Relaxed structures from a DFT study of these cases:
- an O vacancy with added 2 H near the interface of amorphous Al2O3 on amorphous InGa3Zn2O8
- an O vacancy near the interface of amorphous Al2O3 on amorphous InGa3Zn2O8

They can include metastable forms and reference structures, such as a clean host or a free molecule. Learned potentials proposed many of the starting structures, and made any amorphous part.

A periodic cell (Al52Ga30H2In10O157Zn20, charge +4), relaxed in r2SCAN:
271
Lattice="11 0 0 0 11 0 0 0 25.3497" pbc="T T T"
Ga 8.303 3.889 0.232
O 7.808 9.389 0.233
O 0.281 9.924 0.292
In 2.494 3.919 0.423
Zn 7.249 0.273 0.508
Zn 3.59 0.715 0.686
O 5.561 7.202 0.666
Ga 5.527 5.251 0.925
Ga 9.561 9.145 0.913
Ga 3.45 7.352 0.984
O 8.925 5.477 1.078
O 5.801 3.222 1.187
O 3.673 5.473 1.18
In 10.964 6.216 1.209
O 1.522 7.735 1.197
O 8.98 2.855 1.623
O 3.003 2.329 1.689
Zn 10.921 2.908 1.692
O 0.399 1.035 1.754
O 3.303 10.153 1.76
Zn 1.468 9.681 1.89
O 6.243 0.383 2.183
O 9.019 10.54 2.163
O 0.76 4.516 2.33
O 9.871 7.817 2.31
Ga 6.055 2.131 2.597
Zn 8.296 6.484 2.647
O 6.042 5.539 2.757
O 3.968 7.856 2.77
Ga 10.343 0.386 3.107
O 7.25 8.044 3.056
Zn 8.634 3.811 3.196
Ga 5.643 7.303 3.321
In 7.32 10.053 3.406
Ga 2.829 2.042 3.462
Ga 3.91 9.953 3.459
O 0.417 9.852 3.617
O 4.666 2.612 3.85
Zn 4.748 4.631 3.802
O 7.29 2.521 3.937
O 0.959 6.783 3.914
Ga 10.698 8.111 3.941
Ga 1.267 4.896 4.058
O 2.91 0.401 4.194
O 8.794 5.36 4.217
Zn 2.806 7.197 4.247
O 10.102 1.809 4.3
O 5.469 9.867 4.44
O 1.765 3.009 4.59
O 3.138 5.275 4.653
O 3.006 8.93 5.045
O 8.565 10.721 4.976
Ga 8.405 1.599 5.142
Zn 1.636 10.329 5.118
O 5.282 7.278 5.187
Ga 5.584 2.589 5.495
O 5.985 4.39 5.565
O 10.111 8.093 5.668
Zn 10.833 2.976 5.756
O 0.591 4.801 5.845
Ga 4.656 8.883 5.937
In 7.919 5.113 6.091
O 6.779 1.363 6.184
O 8.863 3.028 6.4
In 2.554 3.96 6.445
Zn 4.921 5.891 6.402
Zn 10.85 6.44 6.598
O 4.156 2.514 6.714
In 9.207 9.658 6.672
O 0.82 10.316 6.825
O 4.614 10.459 7.015
Ga 6.381 10.898 7.203
O 7.213 9.296 7.421
O 1.097 2.606 7.463
O 9.215 5.91 7.455
Zn 1.664 0.757 7.696
O 3.712 5.153 7.741
O 6.407 6.003 7.723
O 1.31 7.13 7.723
O 4.305 8.102 7.812
O 9.126 0.445 7.901
Ga 1.011 8.869 7.992
In 8.094 2.268 8.266
Ga 4.529 1.951 8.41
O 10.199 9.1 8.589
O 6.196 1.151 8.655
Zn 3.006 6.759 8.682
Ga 3.965 9.818 8.696
In 6.218 7.858 8.792
O 3.25 0.739 8.866
Ga 5.507 4.841 8.956
Zn 8.803 5.142 9.117
Ga 0.383 2.729 9.152
O 7.178 3.941 9.243
O 2.217 9.433 9.262
O 9.691 3.285 9.497
O 0.452 0.882 9.64
O 4.467 3.334 9.625
Ga 9.819 10.918 9.591
Ga 9.527 8.043 9.943
O 4.915 6.314 9.976
O 5.333 9.665 10.017
O 7.792 7.55 10.053
O 1.407 3.839 10.304
Zn 2.176 0.119 10.424
Zn 6.512 0.245 10.391
O 8.368 0.902 10.393
O 10.004 6.31 10.364
O 2.259 6.931 10.684
Ga 3.17 3.352 10.903
In 0.742 5.65 11.148
O 9.94 9.553 11.05
In 8.771 2.634 11.425
H 0.313 2.98 11.448
O 2.667 1.723 11.589
Zn 7.942 6.372 11.631
Ga 4.522 6.322 11.771
O 5.588 0.992 11.934
O 2.908 9.955 11.884
Ga 2.268 8.244 11.972
O 10.799 2.407 12.056
O 8.402 4.525 12.15
O 3.659 4.649 12.113
Zn 4.809 10.218 12.252
O 6.182 6.699 12.468
Ga 1.341 1.535 12.799
Ga 9.884 9.066 12.837
O 0.609 8.129 12.946
H 2.113 10.421 12.881
O 3.673 7.522 12.964
O 8.512 7.848 12.97
O 0.369 5.42 13.204
O 8.236 1.639 13.39
Ga 6.348 1.768 13.372
O 6.236 3.587 13.625
Ga 6.767 8.048 13.614
O 1.412 10.87 13.551
O 6.218 9.869 13.686
Zn 4.351 4.103 13.796
Al 7.865 4.334 13.812
O 1.294 2.751 14.062
Al 0.08 4.006 14.197
Al 0.578 6.88 14.239
O 9.709 10.042 14.397
O 9.391 3.877 14.657
Ga 9.227 0.827 14.796
O 7.492 5.738 14.803
Al 3.737 7.488 14.831
O 5.504 1.347 15.034
O 4.245 5.678 14.997
O 2.076 6.692 15.068
O 5.756 7.612 15.149
O 3.305 9.287 15.078
Al 1.927 10.412 15.244
Al 6.276 10.749 15.269
O 10.275 7.193 15.368
O 3.343 3.393 15.467
Al 5.872 5.822 15.706
O 10.405 1.829 15.85
Al 1.614 2.538 15.842
O 0.879 4.302 15.802
Al 2.603 5.113 15.809
O 7.871 0.22 15.945
Al 8.692 6.49 15.937
O 2.307 0.943 15.969
Al 9.945 8.948 15.965
O 8.258 8.262 16.113
O 0.61 9.612 16.095
Al 4.813 2.637 16.189
Al 9.587 3.359 16.477
O 5.81 4.119 16.467
O 5.657 9.755 16.533
Al 6.614 8.252 16.823
Al 4.008 9.296 16.782
O 8.909 5.027 16.948
O 3.968 7.565 16.927
O 7.955 2.703 17.018
O 6.759 6.391 17.195
Al 7.265 4.292 17.465
Al 7.873 1.036 17.57
O 2.625 5.252 17.556
O 2.819 10.173 17.584
O 4.343 1.885 17.663
O 1.582 2.564 17.723
Al 1.102 9.573 17.848
Al 2.696 0.987 17.941
Al 2.871 6.911 18.15
O 10.284 3.372 18.178
O 1.421 7.889 18.221
O 10.229 9.065 18.161
O 6.479 0.476 18.41
O 9.38 0.733 18.435
Al 1.284 4.307 18.363
O 0.155 5.652 18.529
O 6.904 8.507 18.538
O 0.922 0.215 18.567
Al 10.918 1.75 18.561
Al 9.507 4.987 18.954
Al 7.289 6.796 19
O 9.039 6.792 19.005
Al 10.792 7.363 18.964
O 7.532 4.719 19.136
Al 5.145 1.47 19.266
Al 9.494 10.211 19.384
O 4.648 9.287 19.54
Al 6.369 9.93 19.595
O 3.372 0.891 19.67
O 3.498 6.732 19.754
O 1.949 4.222 20.063
O 5.98 6.38 20.11
O 0.511 1.9 20.238
O 6.014 2.807 20.166
O 8.022 10.179 20.273
Al 1.042 0.149 20.487
Al 6.159 4.614 20.562
Al 4.9 7.788 20.571
O 2.101 9.702 20.555
O 5.636 0.369 20.675
O 9.848 4.696 20.673
O 0.203 7.434 20.683
Al 3.798 10.405 20.687
O 10.501 10.319 20.785
Al 2.995 5.465 20.851
Al 1.367 3.007 21.25
O 6.312 8.705 21.334
O 4.415 4.553 21.39
Al 1.744 8.141 21.536
Al 6.642 1.669 21.558
Al 0.104 5.788 21.582
O 3.638 8.219 21.841
O 8.318 2.354 21.939
O 1.861 6.251 21.94
Al 7.662 9.625 21.925
O 7.234 4.867 22.027
Al 8.897 4.19 22.098
O 1.053 0.418 22.273
O 2.736 2.434 22.254
O 0.495 3.991 22.387
O 3.907 10.891 22.507
Al 10.665 10.207 22.612
Al 4.181 3.357 22.671
O 9.142 9.072 22.743
O 7.075 0.129 22.795
O 9.83 5.964 22.835
O 5.664 2.423 22.859
O 0.857 8.836 23.033
Al 2.518 0.823 23.055
O 5.046 6.411 23.341
Al 6.615 5.784 23.414
Al 4.239 7.919 23.451
Al 5.399 10.817 23.486
Al 8.73 1.708 23.556
Al 9.307 7.469 23.552
O 10.044 0.55 23.913
O 9.315 3.586 23.905
O 7.616 7.139 23.99
O 5.462 9.132 24.044
Al 0.081 3.996 24.063
O 4.081 3.478 24.433
O 2.941 8.046 24.629
O 2.155 0.58 24.72
Al 5.741 2.612 24.751
O 6.674 4.61 24.796
Al 1.114 8.418 24.781
O 5.223 0.829 24.941
O 7.555 1.983 24.87
O 0.952 5.206 24.98
O 10.314 7.737 24.993
Al 6.621 8.208 25.027
O 0.578 2.644 25.094
Al 0.453 0.784 25.252

A periodic cell (Al52Ga30H2In10O157Zn20, charge +4), relaxed in r2SCAN:
271
Lattice="11 0 0 0 11 0 0 0 25.3497" pbc="T T T"
Ga 8.349 3.821 0.17
O 7.837 9.37 0.242
O 0.318 9.889 0.279
In 2.538 3.907 0.417
Zn 7.248 0.251 0.494
Zn 3.614 0.701 0.689
O 5.618 7.185 0.697
Ga 5.579 5.233 0.932
Ga 9.6 9.119 0.903
O 8.967 5.403 1.044
Ga 3.489 7.33 0.999
O 5.839 3.205 1.188
O 3.723 5.45 1.19
In 0 6.18 1.196
O 1.557 7.698 1.194
O 9.079 2.759 1.519
O 0.478 0.999 1.716
O 3.061 2.326 1.704
Zn 0.021 2.875 1.656
O 3.356 10.127 1.755
Zn 1.522 9.641 1.871
O 6.319 0.388 2.204
O 9.083 10.491 2.183
O 0.812 4.497 2.333
O 9.921 7.786 2.296
Zn 8.319 6.482 2.543
Ga 6.109 2.134 2.608
O 6.09 5.526 2.779
O 4.002 7.828 2.792
Zn 8.767 3.761 3.048
Ga 10.436 0.345 3.065
O 7.308 8.014 3.084
Ga 5.685 7.299 3.342
In 7.384 10.03 3.417
Ga 2.894 2.043 3.479
Ga 3.942 9.939 3.463
O 0.49 9.819 3.602
Zn 4.773 4.644 3.805
O 4.739 2.623 3.887
O 7.381 2.554 3.908
O 1.022 6.786 3.935
Ga 10.736 8.093 3.937
O 8.995 5.326 4.024
Ga 1.311 4.906 4.061
O 2.951 0.397 4.191
O 10.193 1.761 4.244
Zn 2.864 7.205 4.318
O 5.52 9.85 4.408
O 1.828 3.01 4.605
O 3.186 5.272 4.675
O 8.591 10.719 5.024
Ga 8.483 1.585 5.066
O 3.07 8.955 5.067
Zn 1.671 10.331 5.131
O 5.332 7.281 5.214
Ga 5.65 2.622 5.534
O 6.121 4.417 5.609
Zn 10.993 2.904 5.702
O 10.155 8.113 5.666
In 8.123 5.022 5.833
O 0.646 4.798 5.853
Ga 4.743 8.928 5.945
O 6.884 1.436 6.248
O 9.006 3.01 6.277
In 2.61 4.014 6.48
Zn 5.096 5.915 6.477
Zn 10.905 6.452 6.6
In 9.233 9.658 6.73
O 4.239 2.6 6.754
O 0.778 10.358 6.806
O 4.703 10.543 6.987
O 9.201 5.894 7.291
Ga 6.471 10.951 7.31
O 7.216 9.288 7.362
O 1.185 2.598 7.474
O 1.356 7.155 7.705
Zn 1.668 0.73 7.756
O 3.783 5.215 7.768
O 4.315 8.157 7.775
O 6.448 6.01 7.945
Ga 1 8.889 7.973
O 8.953 0.433 8.12
In 8.109 2.398 8.089
Ga 4.556 2.001 8.451
O 10.222 9.096 8.588
Ga 3.985 9.899 8.639
O 6.255 1.265 8.713
Zn 3.026 6.844 8.723
In 6.179 7.967 8.832
O 3.28 0.787 8.882
Zn 8.337 5.629 8.928
Ga 5.393 4.894 9.065
Ga 0.433 2.764 9.152
O 2.232 9.517 9.175
O 9.716 3.283 9.256
O 7.206 3.962 9.4
O 0.428 0.936 9.738
O 4.438 3.363 9.695
Ga 9.737 0.085 9.795
O 5.448 9.753 9.831
O 7.849 7.475 9.93
O 4.821 6.401 10.029
Ga 9.581 8.109 9.986
O 1.39 3.921 10.293
O 10.015 6.373 10.338
Zn 2.217 0.107 10.471
Zn 6.472 0.328 10.465
O 2.229 7.072 10.724
O 8.361 1.017 10.813
In 8.592 3.108 10.997
Ga 3.098 3.379 10.957
In 0.742 5.752 11.139
O 9.879 9.626 11.095
H 0.187 3.179 11.542
O 2.546 1.753 11.58
Zn 7.931 6.539 11.682
Ga 4.46 6.394 11.827
O 2.988 9.98 11.851
O 5.511 0.989 12.014
O 3.658 4.675 12.135
Ga 2.238 8.36 12.076
O 10.59 2.74 12.181
O 8.339 4.713 12.184
O 6.138 6.85 12.452
H 8.399 0.953 12.581
Zn 4.663 10.312 12.605
Ga 1.183 1.429 12.737
Ga 9.95 9.139 12.916
O 3.595 7.515 13.035
O 8.486 7.966 12.97
O 0.562 8.093 12.988
O 0.289 5.388 13.165
Ga 6.296 1.758 13.425
O 8.203 1.343 13.475
O 0.849 10.854 13.499
O 6.253 3.566 13.602
Ga 6.748 8.115 13.676
Zn 4.318 4.084 13.81
Al 7.833 4.38 13.818
O 6.2 9.934 13.799
Al 10.968 3.84 13.947
O 1.308 2.695 13.976
Al 0.484 6.798 14.246
O 9.565 9.928 14.537
O 9.308 3.763 14.604
O 7.445 5.748 14.821
Al 3.629 7.438 14.867
Ga 9.323 0.704 14.956
O 4.199 5.647 15.014
O 3.179 9.294 14.987
Al 1.729 10.401 15.005
O 5.51 1.369 15.097
O 1.988 6.604 15.061
O 5.718 7.61 15.18
O 3.287 3.354 15.448
O 10.217 7.155 15.401
Al 6.302 10.792 15.385
O 0.717 4.188 15.722
Al 5.819 5.814 15.726
Al 1.479 2.421 15.771
Al 2.478 5.018 15.77
O 2.242 0.845 15.867
O 10.473 1.809 15.88
Al 8.634 6.493 15.96
O 7.887 0.236 16.055
Al 9.909 8.884 16.074
O 0.584 9.566 16.075
Al 4.753 2.648 16.212
O 8.195 8.236 16.166
Al 9.688 3.424 16.434
O 5.8 4.093 16.47
O 5.587 9.757 16.556
Al 3.908 9.338 16.651
O 3.851 7.595 16.847
Al 6.537 8.24 16.842
O 8.915 5.037 16.939
O 8.03 2.724 17.025
O 6.707 6.364 17.22
Al 7.278 4.278 17.447
O 2.539 5.222 17.507
Al 7.88 1.093 17.639
O 2.836 10.164 17.64
O 4.303 1.865 17.67
O 1.567 2.501 17.68
Al 1.12 9.571 17.798
Al 2.678 0.958 17.932
Al 2.814 6.888 18.101
O 10.183 9.059 18.118
O 10.34 3.392 18.18
O 1.384 7.893 18.225
O 6.467 0.496 18.421
Al 1.232 4.263 18.354
O 9.385 0.757 18.48
O 0.899 0.178 18.568
Al 10.933 1.74 18.556
O 0.149 5.654 18.56
O 6.858 8.489 18.551
Al 9.498 4.987 18.961
Al 7.272 6.785 19.002
O 9.022 6.791 19.014
Al 10.776 7.361 18.976
O 7.536 4.703 19.127
Al 5.117 1.464 19.273
Al 9.501 10.209 19.378
O 4.652 9.283 19.583
Al 6.359 9.927 19.597
O 3.351 0.883 19.688
O 3.505 6.704 19.686
O 1.972 4.177 20.025
O 5.982 6.363 20.127
O 0.528 1.875 20.234
O 6.003 2.801 20.157
O 8.023 10.153 20.26
Al 1.051 0.122 20.481
Al 6.164 4.601 20.559
Al 4.903 7.774 20.564
O 2.111 9.675 20.577
O 5.64 0.367 20.684
O 9.845 4.672 20.672
O 0.183 7.43 20.694
Al 3.792 10.396 20.689
Al 3.003 5.443 20.797
O 10.508 10.292 20.782
Al 1.402 2.98 21.231
O 4.418 4.547 21.386
O 6.32 8.68 21.361
Al 6.641 1.664 21.538
Al 1.752 8.108 21.529
Al 0.107 5.762 21.566
O 3.644 8.143 21.842
O 8.322 2.319 21.909
O 1.866 6.22 21.887
Al 7.683 9.593 21.916
O 7.245 4.837 22.025
Al 8.902 4.144 22.088
O 1.069 0.39 22.273
O 2.762 2.406 22.25
O 0.533 3.973 22.36
O 3.927 10.852 22.509
Al 10.687 10.167 22.605
Al 4.195 3.346 22.666
O 9.162 9.038 22.737
O 7.117 0.111 22.799
O 9.858 5.93 22.842
O 5.676 2.404 22.851
Al 2.541 0.794 23.046
O 0.879 8.8 23.033
Al 6.644 5.758 23.416
O 5.072 6.377 23.393
Al 4.266 7.887 23.449
Al 8.717 1.624 23.513
Al 9.336 7.437 23.547
Al 5.426 10.79 23.48
O 10.059 0.504 23.9
O 9.351 3.534 23.862
Al 0.115 3.963 24.033
O 7.646 7.112 23.995
O 5.487 9.108 24.049
O 4.108 3.455 24.431
O 2.978 8.02 24.637
O 2.196 0.542 24.712
Al 5.764 2.595 24.743
O 7.57 1.96 24.842
O 6.707 4.575 24.788
Al 1.149 8.384 24.776
O 5.255 0.803 24.942
O 0.984 5.169 24.969
O 10.342 7.705 24.991
Al 6.651 8.186 25.025
O 0.633 2.61 25.055
Al 0.488 0.749 25.22

A periodic cell (Al52Ga30H2In10O157Zn20, charge +4), relaxed in r2SCAN:
271
Lattice="11 0 0 0 11 0 0 0 25.3497" pbc="T T T"
Ga 8.369 3.823 0.179
O 7.855 9.363 0.254
O 0.346 9.876 0.279
In 2.558 3.897 0.425
Zn 7.29 0.258 0.51
Zn 3.646 0.691 0.712
O 5.625 7.164 0.683
Ga 9.621 9.111 0.912
Ga 5.596 5.222 0.955
O 8.979 5.403 1.047
Ga 3.511 7.316 1.015
O 5.851 3.204 1.199
O 3.739 5.435 1.209
In 0.02 6.166 1.211
O 1.578 7.685 1.203
O 9.108 2.753 1.514
O 0.498 0.989 1.721
O 3.082 2.319 1.718
Zn 0.047 2.865 1.658
O 3.385 10.105 1.762
Zn 1.547 9.633 1.878
O 6.336 0.384 2.21
O 9.099 10.485 2.189
O 0.835 4.483 2.338
O 9.935 7.776 2.296
Ga 6.118 2.129 2.621
Zn 8.333 6.476 2.553
O 6.097 5.52 2.803
O 4.021 7.809 2.811
Ga 10.456 0.333 3.073
Zn 8.793 3.738 3.054
O 7.312 8.005 3.086
Ga 5.698 7.288 3.388
In 7.391 10.02 3.422
Ga 2.904 2.036 3.493
Ga 3.957 9.92 3.478
O 0.512 9.809 3.607
Zn 4.769 4.636 3.817
O 7.404 2.546 3.9
O 4.751 2.615 3.904
O 1.036 6.768 3.928
Ga 10.756 8.081 3.934
O 9.014 5.311 4.018
Ga 1.319 4.887 4.079
O 2.966 0.385 4.189
O 10.205 1.744 4.253
Zn 2.87 7.19 4.339
O 5.532 9.837 4.433
O 1.835 2.999 4.618
O 3.193 5.259 4.707
O 8.591 10.705 5.033
Ga 8.487 1.57 5.064
O 3.08 8.945 5.075
Zn 1.69 10.335 5.148
O 5.342 7.275 5.251
Ga 5.638 2.616 5.563
O 6.138 4.401 5.634
O 10.135 8.084 5.64
Zn 0.001 2.874 5.738
In 8.147 5 5.826
O 0.636 4.783 5.862
Ga 4.739 8.92 5.979
O 6.879 1.422 6.247
O 9.004 2.991 6.272
In 2.59 3.995 6.52
Zn 5.099 5.89 6.492
Zn 10.9 6.449 6.604
In 9.207 9.615 6.723
O 4.232 2.585 6.781
O 0.812 10.344 6.821
O 4.676 10.542 7.019
O 9.191 5.892 7.301
Ga 6.452 10.943 7.311
O 7.182 9.275 7.37
O 1.169 2.582 7.496
O 1.395 7.137 7.663
Zn 1.629 0.718 7.831
O 3.793 5.189 7.789
O 4.294 8.159 7.811
O 6.424 6.011 7.979
Ga 1.027 8.866 7.971
O 8.946 0.405 8.134
In 8.103 2.383 8.081
Ga 4.547 1.98 8.477
O 10.225 8.963 8.478
O 6.253 1.246 8.72
Zn 3.017 6.809 8.738
Ga 3.955 9.902 8.678
Zn 8.273 5.64 8.913
In 6.15 7.968 8.872
O 3.267 0.785 8.955
Ga 5.374 4.872 9.084
Ga 0.442 2.783 9.214
O 9.716 3.286 9.195
O 2.204 9.524 9.225
O 7.204 3.952 9.411
O 0.42 0.942 9.742
O 4.466 3.327 9.738
Ga 9.71 0.149 9.818
O 7.836 7.484 9.939
Ga 9.572 8.097 9.917
O 5.404 9.743 9.891
O 1.52 3.993 10.132
O 4.8 6.383 10.055
O 9.962 6.381 10.43
Zn 6.451 0.32 10.481
Zn 2.187 0.117 10.556
O 2.124 7.077 10.681
O 8.322 1.012 10.846
In 8.638 3.13 10.964
Ga 3.089 3.345 10.968
O 9.921 9.632 10.981
In 0.723 5.662 11.083
O 2.441 1.778 11.664
Zn 8.128 6.586 11.737
Ga 4.571 6.321 11.861
O 5.453 0.992 12.021
Ga 2.274 8.289 12.048
O 2.893 9.984 11.984
O 10.449 2.719 12.065
O 3.678 4.65 12.138
O 8.41 4.705 12.245
O 6.251 6.816 12.442
H 8.366 1.024 12.562
Zn 4.611 10.338 12.643
Ga 0.924 1.596 12.691
Ga 10.149 9.325 12.806
O 3.642 7.452 13
O 8.55 8.149 12.973
O 0.139 5.464 13.116
O 0.63 8.174 13.099
O 0.458 10.878 13.291
Ga 6.228 1.798 13.411
O 8.129 1.345 13.483
Al 10.627 3.819 13.464
O 6.211 3.602 13.6
Ga 6.753 8.118 13.648
Zn 4.238 4.064 13.834
Al 7.788 4.389 13.839
O 6.216 9.957 13.819
O 1.05 2.913 13.962
Al 0.418 6.798 14.258
H 8.526 9.656 14.464
O 9.281 3.755 14.617
O 9.443 9.967 14.555
Al 1.605 10.351 14.726
O 7.45 5.771 14.829
Al 3.583 7.391 14.837
O 3.07 9.232 14.876
Ga 9.251 0.878 14.97
O 4.199 5.64 15.042
O 1.947 6.52 15.017
O 5.487 1.417 15.109
O 2.177 0.871 15.223
O 5.711 7.62 15.158
O 3.259 3.341 15.447
Al 6.26 10.848 15.394
O 10.192 7.161 15.477
Al 1.423 2.377 15.673
Al 5.824 5.818 15.723
Al 2.448 4.986 15.815
O 10.489 1.793 15.91
O 7.863 0.255 16.047
Al 8.573 6.516 16.033
O 0.517 9.636 15.984
O 0.777 4.132 16.144
O 8.162 8.31 16.133
Al 4.732 2.674 16.243
Al 9.912 8.847 16.198
Al 9.851 3.493 16.425
O 5.824 4.097 16.489
Al 3.827 9.409 16.506
O 5.519 9.795 16.523
O 3.813 7.673 16.802
Al 6.481 8.281 16.816
O 8.945 5.03 16.946
O 8.105 2.705 17.016
O 6.764 6.408 17.177
Al 7.331 4.221 17.439
O 2.788 10.361 17.438
O 2.63 5.261 17.532
O 1.59 2.299 17.638
Al 7.911 1.095 17.654
O 4.321 1.894 17.724
Al 1.127 9.64 17.703
Al 2.744 1.004 18.145
Al 2.834 6.937 18.088
O 10.176 9.063 18.08
O 10.393 3.378 18.228
Al 1.194 4.271 18.173
O 1.408 7.972 18.174
O 6.49 0.49 18.415
O 9.411 0.743 18.488
O 0.163 5.693 18.508
O 6.833 8.5 18.523
Al 10.972 1.71 18.576
O 0.879 0.095 18.674
Al 9.524 5.008 18.946
Al 7.28 6.799 18.979
O 9.034 6.82 18.974
Al 10.809 7.377 18.954
O 7.552 4.718 19.105
Al 5.192 1.46 19.309
Al 9.536 10.209 19.399
O 4.649 9.298 19.591
Al 6.371 9.915 19.61
O 3.509 6.743 19.679
O 3.427 0.879 19.781
O 1.953 4.16 19.932
O 5.992 6.365 20.103
O 6.068 2.797 20.168
O 0.561 1.835 20.262
O 8.046 10.12 20.25
Al 1.032 0.079 20.551
Al 6.188 4.605 20.551
Al 4.91 7.771 20.561
O 2.136 9.675 20.622
O 5.704 0.361 20.702
O 9.853 4.704 20.657
Al 2.999 5.413 20.713
O 0.212 7.438 20.669
O 10.495 10.261 20.839
Al 3.819 10.363 20.761
Al 1.417 3.004 21.193
O 4.417 4.528 21.333
O 6.335 8.679 21.343
Al 0.124 5.77 21.548
Al 1.778 8.095 21.536
Al 6.685 1.66 21.572
O 1.892 6.199 21.841
O 8.362 2.321 21.927
O 3.671 8.165 21.855
Al 7.697 9.59 21.921
O 7.267 4.84 22.019
Al 8.935 4.162 22.088
O 2.761 2.417 22.242
O 1.077 0.354 22.331
O 0.535 3.975 22.339
O 3.955 10.873 22.542
Al 4.205 3.357 22.654
Al 10.689 10.139 22.66
O 7.133 0.103 22.811
O 9.876 5.932 22.831
O 9.16 9.025 22.769
O 5.694 2.422 22.851
O 0.885 8.756 23.044
Al 2.556 0.813 23.065
Al 6.658 5.745 23.421
O 5.085 6.355 23.354
Al 8.767 1.653 23.54
Al 4.289 7.869 23.459
Al 5.453 10.785 23.509
Al 9.348 7.422 23.566
O 10.071 0.497 23.936
O 9.381 3.541 23.87
Al 0.15 3.959 24.026
O 7.658 7.094 24.009
O 5.511 9.094 24.052
O 4.117 3.455 24.423
O 2.999 7.996 24.645
O 2.229 0.548 24.734
Al 5.782 2.604 24.745
O 7.592 1.966 24.846
O 6.719 4.563 24.792
Al 1.17 8.357 24.789
O 5.283 0.809 24.956
O 1.006 5.167 24.968
O 10.358 7.689 25.004
Al 6.673 8.178 25.04
O 0.661 2.605 25.05
Al 0.517 0.74 25.232
